Relaxed point defects in SrSiZn (P63/mmc)

Each is one defect in a periodic cell, named by the atoms that it adds and removes. Nearby atoms may have rearranged, and its site needn't be the most stable one. Unless it was free, the lattice is the bulk crystal's, which may come from another functional.

One Sr vacancy (Si28Sr27Zn28), relaxed in r2SCAN:
83
Lattice="-8.4963 -7.358 0 10.6204 -3.679 0 0 0 18.3532" pbc="T T T"
Sr -4.24 -7.358 0.005
Sr -0.004 -7.351 0.005
Sr 4.252 -7.358 -0.001
Sr -2.128 -3.686 0.005
Sr 2.122 -3.683 -0.001
Sr 6.37 -3.675 -0.001
Sr 0 0 0.01
Si 2.125 -8.558 2.183
Si 8.473 -4.917 2.183
Si 2.146 -1.241 2.183
Zn 0.047 -9.836 2.292
Si -2.112 -8.588 2.305
Zn -6.417 -6.16 2.292
Zn -2.124 -6.132 2.34
Zn 2.12 -6.126 2.281
Zn 6.369 -6.138 2.281
Si -4.257 -4.914 2.305
Si -0.003 -4.893 2.305
Si 4.248 -4.905 2.294
Zn 4.255 -2.452 2.281
Zn -0.002 -2.4 2.292
Sr -4.321 -7.366 4.588
Sr 0.043 -7.417 4.588
Sr 4.211 -7.407 4.588
Sr 6.434 -3.687 4.588
Sr -2.095 -3.612 4.588
Sr 2.1 -3.622 4.588
Zn -2.124 -6.132 6.837
Zn 0.047 -9.836 6.885
Si -2.112 -8.588 6.871
Zn -6.417 -6.16 6.885
Zn 2.12 -6.126 6.895
Zn 6.369 -6.138 6.895
Si -4.257 -4.914 6.871
Si -0.003 -4.893 6.871
Si 4.248 -4.905 6.883
Zn 4.255 -2.452 6.895
Zn -0.002 -2.4 6.885
Si 2.125 -8.558 6.994
Si 8.473 -4.917 6.994
Si 2.146 -1.241 6.994
Sr -4.24 -7.358 9.171
Sr -0.004 -7.351 9.171
Sr 4.252 -7.358 9.177
Sr -2.128 -3.686 9.171
Sr 2.122 -3.683 9.177
Sr 6.37 -3.675 9.177
Sr 0 0 9.166
Si -0.001 -9.81 11.459
Zn -2.123 -8.585 11.472
Zn 2.124 -8.584 11.462
Si -6.371 -6.132 11.459
Si -2.124 -6.132 11.456
Si 2.123 -6.129 11.462
Si 6.37 -6.134 11.462
Zn -4.25 -4.906 11.472
Zn 0 -4.904 11.472
Zn 4.248 -4.905 11.47
Zn 8.496 -4.906 11.462
Si -0.001 -2.454 11.459
Si 4.251 -2.454 11.462
Zn 2.125 -1.227 11.462
Sr -4.249 -7.36 13.765
Sr 0.002 -7.358 13.765
Sr 4.245 -7.359 13.765
Sr -2.125 -3.677 13.765
Sr 2.125 -3.676 13.765
Sr 6.374 -3.682 13.765
Sr 0 0 13.765
Si -0.001 -9.81 16.071
Zn -2.123 -8.585 16.057
Zn 2.124 -8.584 16.068
Si -6.371 -6.132 16.071
Si -2.124 -6.132 16.074
Si 2.123 -6.129 16.067
Si 6.37 -6.134 16.067
Zn -4.25 -4.906 16.057
Zn 0 -4.904 16.057
Zn 4.248 -4.905 16.06
Zn 8.496 -4.906 16.068
Si -0.001 -2.454 16.071
Si 4.251 -2.454 16.067
Zn 2.125 -1.227 16.068

One Zn vacancy (Si28Sr28Zn27), relaxed in r2SCAN:
83
Lattice="-8.4963 -7.358 0 10.6204 -3.679 0 0 0 18.3532" pbc="T T T"
Sr 0.001 -7.357 -0.001
Sr 4.249 -7.359 -0.001
Sr 10.619 -3.679 -0.001
Zn 0 -9.81 2.296
Si -2.124 -8.584 2.274
Si 2.124 -8.584 2.287
Zn -6.373 -6.132 2.296
Zn -2.124 -6.132 2.292
Zn 2.125 -6.132 2.296
Zn 6.372 -6.131 2.292
Si -4.247 -4.906 2.274
Si 0 -4.905 2.274
Si 4.249 -4.905 2.274
Si 8.496 -4.906 2.274
Zn 0 -2.453 2.292
Zn 4.248 -2.453 2.293
Si 2.124 -1.227 2.274
Sr -4.248 -7.355 4.596
Sr 0.001 -7.357 4.598
Sr 4.248 -7.359 4.598
Sr -2.124 -3.679 4.597
Sr 2.122 -3.68 4.596
Sr 6.375 -3.68 4.596
Sr -0.001 0 4.598
Zn 0.002 -9.811 6.9
Si -2.117 -8.583 6.901
Si 2.124 -8.584 6.922
Zn -6.373 -6.13 6.9
Zn -2.113 -6.134 6.902
Zn 2.123 -6.133 6.9
Zn 6.364 -6.14 6.902
Si -4.25 -4.904 6.908
Si 0 -4.908 6.908
Si 4.246 -4.912 6.901
Si 8.498 -4.904 6.908
Zn 4.248 -2.453 6.881
Zn -0.003 -2.442 6.902
Si 2.119 -1.221 6.901
Sr -4.231 -7.36 9.163
Sr -2.124 -3.679 9.176
Sr 2.117 -3.663 9.163
Sr 6.362 -3.693 9.163
Sr 2.12 -10.965 9.26
Sr 0.064 -7.39 9.26
Sr 4.188 -7.398 9.26
Si 6.363 -6.15 11.447
Si -2.103 -6.131 11.447
Si 4.248 -2.453 11.445
Si -0.011 -2.435 11.447
Si -0.087 -9.855 11.463
Zn -2.138 -8.589 11.469
Si -6.29 -6.185 11.463
Si 2.129 -6.034 11.463
Zn -4.23 -4.938 11.469
Zn 0.019 -4.873 11.469
Zn 4.251 -4.891 11.469
Zn 8.459 -4.905 11.469
Zn 2.135 -1.236 11.469
Sr 2.121 -10.968 13.678
Sr 0.061 -7.389 13.678
Sr 4.19 -7.395 13.678
Sr -4.231 -7.361 13.778
Sr -2.124 -3.679 13.762
Sr 2.118 -3.662 13.778
Sr 6.361 -3.693 13.778
Zn -2.113 -8.58 16.049
Zn -4.254 -4.902 16.045
Zn 0 -4.912 16.045
Zn 4.246 -4.917 16.049
Zn 8.502 -4.902 16.045
Zn 2.115 -1.219 16.049
Si 0.007 -9.808 16.073
Zn 2.124 -8.584 16.06
Si -6.379 -6.127 16.073
Si -2.118 -6.133 16.064
Si 2.123 -6.14 16.073
Si 6.368 -6.136 16.064
Si 4.248 -2.453 16.077
Si -0.002 -2.447 16.064
Sr -4.25 -7.358 18.344
Sr -2.124 -3.679 18.344
Sr 2.125 -3.68 18.344
Sr 6.373 -3.678 18.344

One Si vacancy (Si27Sr28Zn28), relaxed in r2SCAN:
83
Lattice="-8.4963 -7.358 0 10.6204 -3.679 0 0 0 18.3532" pbc="T T T"
Zn -0.143 -9.901 2.304
Si -2.133 -8.571 2.275
Zn -6.223 -6.21 2.304
Zn -2.151 -6.137 2.303
Zn 6.381 -6.105 2.303
Zn 2.117 -5.963 2.304
Si -4.242 -4.866 2.273
Si -0.037 -4.92 2.273
Si 4.264 -4.904 2.275
Si 8.527 -4.93 2.273
Zn 0.019 -2.474 2.303
Zn 4.248 -2.453 2.303
Si 2.117 -1.24 2.275
Sr -4.229 -7.368 4.649
Sr -0.03 -7.343 4.604
Sr 4.276 -7.34 4.604
Sr -2.124 -3.679 4.628
Sr 2.123 -3.658 4.649
Sr 6.354 -3.691 4.649
Sr 0.002 -0.033 4.604
Si 2.124 -8.584 6.804
Zn -0.001 -9.813 6.857
Si -2.122 -8.584 6.915
Zn -6.37 -6.132 6.857
Zn -2.123 -6.129 6.89
Zn 2.123 -6.13 6.857
Zn 6.374 -6.134 6.89
Si -4.249 -4.904 6.911
Si -0.001 -4.907 6.911
Si 4.248 -4.908 6.915
Si 8.498 -4.906 6.911
Zn -0.003 -2.453 6.89
Zn 4.248 -2.453 6.903
Si 2.122 -1.225 6.915
Sr 2.125 -11.035 9.174
Sr -4.251 -7.354 9.184
Sr 0.001 -7.359 9.174
Sr 4.246 -7.359 9.174
Sr -2.124 -3.679 9.187
Sr 2.122 -3.683 9.184
Sr 6.377 -3.679 9.184
Si 4.248 -2.453 11.449
Si 0.002 -9.81 11.451
Zn -2.124 -8.584 11.473
Zn 2.124 -8.584 11.471
Si -6.374 -6.13 11.451
Si -2.123 -6.133 11.452
Si 2.124 -6.134 11.451
Si 6.371 -6.132 11.452
Zn -4.249 -4.904 11.473
Zn -0.001 -4.907 11.473
Zn 4.249 -4.906 11.473
Zn 8.498 -4.905 11.473
Si 0 -2.452 11.452
Zn 2.123 -1.226 11.473
Sr 2.123 -11.031 13.76
Sr -4.247 -7.357 13.754
Sr 0.006 -7.361 13.76
Sr 4.243 -7.362 13.76
Sr -2.124 -3.679 13.753
Sr 2.123 -3.679 13.754
Sr 6.373 -3.68 13.754
Zn -2.12 -8.586 16.041
Zn -4.248 -4.905 16.047
Zn 0 -4.905 16.047
Zn 4.245 -4.909 16.041
Zn 8.496 -4.906 16.047
Zn 2.123 -1.222 16.041
Si 0.005 -9.809 16.103
Zn 2.124 -8.584 16.086
Si -6.377 -6.128 16.103
Si -2.121 -6.131 16.069
Si 2.123 -6.137 16.103
Si 6.371 -6.135 16.069
Si -0.002 -2.45 16.069
Si 4.248 -2.453 16.056
Sr -4.229 -7.367 18.297
Sr -0.026 -7.346 18.343
Sr 4.272 -7.342 18.343
Sr -2.124 -3.679 18.318
Sr 2.123 -3.658 18.297
Sr 6.355 -3.691 18.297
Sr 0.002 -0.029 18.343
